Relaxed structures: In0.9375Al0.0625As/AlSb on In0.125Al0.875Sb(110)

Each layer is strained to the substrate's lattice, and an alloy is one quasirandom cell.

Bulk AlSb, strained in its (110) plane (AlSb), relaxed in r2SCAN+rVV10:
{"group": "Imm2", "cell": {"a": 4.341, "b": 4.391, "c": 6.21}, "sites": [["Al", "2b", 0, 0.5, 0.2509], ["Sb", "2a", 0, 0, 0.4991]]}

A superlattice of the two layers (34 Al, 32 As, 30 In and 32 Sb atoms), relaxed in r2SCAN:
128
Lattice="8.7823 0 0 0 12.42 0 0 0 34.2327" pbc="T T T"
As 2.196 4.55 1.013
As 6.587 4.559 0.998
In 0.002 6.084 1.044
In 4.389 6.084 1.044
As 2.196 10.781 0.995
As 6.587 10.778 1.032
In 0 12.309 1.051
In 4.391 12.309 1.051
In 6.587 2.963 3.129
In 2.196 9.177 3.115
As 4.396 1.436 3.197
As 8.778 1.436 3.197
In 2.196 2.97 3.164
As 0.001 7.66 3.165
As 4.39 7.66 3.165
In 6.587 9.176 3.167
As 6.587 4.562 5.247
As 2.196 10.758 5.243
As 2.196 4.599 5.275
In 4.411 6.113 5.31
In 8.762 6.113 5.31
In 4.411 12.25 5.31
In 8.763 12.25 5.31
As 6.587 10.67 5.38
As 0 1.452 7.4
As 4.391 1.452 7.4
In 2.196 2.979 7.373
In 6.587 2.973 7.366
As 4.496 7.758 7.402
As 8.677 7.758 7.402
In 2.196 9.183 7.369
Al 6.587 9.192 7.393
As 6.587 10.682 9.398
As 2.196 4.587 9.478
As 6.587 4.557 9.486
In 4.409 6.106 9.492
In 8.764 6.106 9.492
As 2.196 10.767 9.487
In 4.41 12.26 9.5
In 8.763 12.26 9.5
As 4.4 1.425 11.634
As 8.773 1.425 11.634
In 2.196 2.974 11.597
In 6.587 2.963 11.599
As 0.001 7.661 11.634
As 4.39 7.661 11.634
In 2.196 9.178 11.599
In 6.587 9.176 11.594
As 2.196 4.584 13.718
As 6.587 4.558 13.712
As 2.196 10.769 13.709
In 4.408 6.1 13.775
In 8.766 6.1 13.775
As 6.587 10.682 13.791
In 4.409 12.26 13.771
In 8.765 12.26 13.771
In 2.196 2.996 15.829
In 6.587 2.99 15.836
In 2.196 9.208 15.834
Al 6.587 9.198 15.785
As 0 1.465 15.875
As 4.391 1.465 15.875
As 4.493 7.768 15.867
As 8.68 7.768 15.867
Al 4.413 0.079 17.901
Al 8.761 0.079 17.901
Al 4.415 6.359 17.894
Al 8.758 6.359 17.894
Sb 6.587 10.904 17.89
Sb 2.196 4.836 17.977
Sb 6.587 4.792 18.011
Sb 2.196 10.995 18.017
Sb 4.394 1.663 20.077
Sb 8.779 1.663 20.077
Al 2.196 3.221 20.112
Sb 4.393 7.881 20.105
Sb 8.781 7.881 20.105
Al 6.587 9.424 20.119
Al 6.587 3.21 20.153
Al 2.196 9.419 20.161
Al 0.002 0.116 22.266
Al 4.389 0.116 22.266
Sb 2.196 4.763 22.297
Sb 6.587 4.773 22.315
Al 0.002 6.31 22.272
Al 4.389 6.31 22.272
Sb 2.196 10.992 22.315
Sb 6.587 10.995 22.283
Sb -0.001 1.669 24.445
Sb 4.392 1.669 24.445
Sb 0 7.879 24.441
Sb 4.391 7.879 24.441
Al 2.196 3.209 24.471
Al 6.587 3.21 24.479
Al 2.196 9.422 24.476
Al 6.587 9.424 24.454
Al 4.392 0.104 26.612
Al 8.781 0.104 26.612
Sb 2.196 4.775 26.64
Sb 6.587 4.775 26.645
Al -0.001 6.318 26.612
Al 4.392 6.318 26.612
Sb 2.196 10.984 26.644
Sb 6.587 10.98 26.635
Sb -0.001 1.669 28.778
Sb 4.392 1.669 28.778
Al 2.196 3.212 28.816
Al 6.587 3.211 28.816
Sb 0 7.881 28.778
Sb 4.391 7.881 28.778
Al 2.196 9.421 28.816
Al 6.587 9.422 28.817
Al 4.392 0.101 30.94
Al 8.781 0.101 30.94
Al -0.001 6.315 30.94
Al 4.392 6.315 30.94
Sb 2.196 4.771 30.998
Sb 6.587 4.771 30.993
Sb 2.196 10.98 30.993
Sb 6.587 10.976 31.005
Sb -0.001 1.673 33.091
Sb 4.392 1.673 33.091
Sb 0 7.883 33.095
Sb 4.391 7.883 33.095
Al 2.196 3.208 33.187
Al 6.587 3.21 33.179
Al 2.196 9.421 33.182
Al 6.587 9.422 33.206
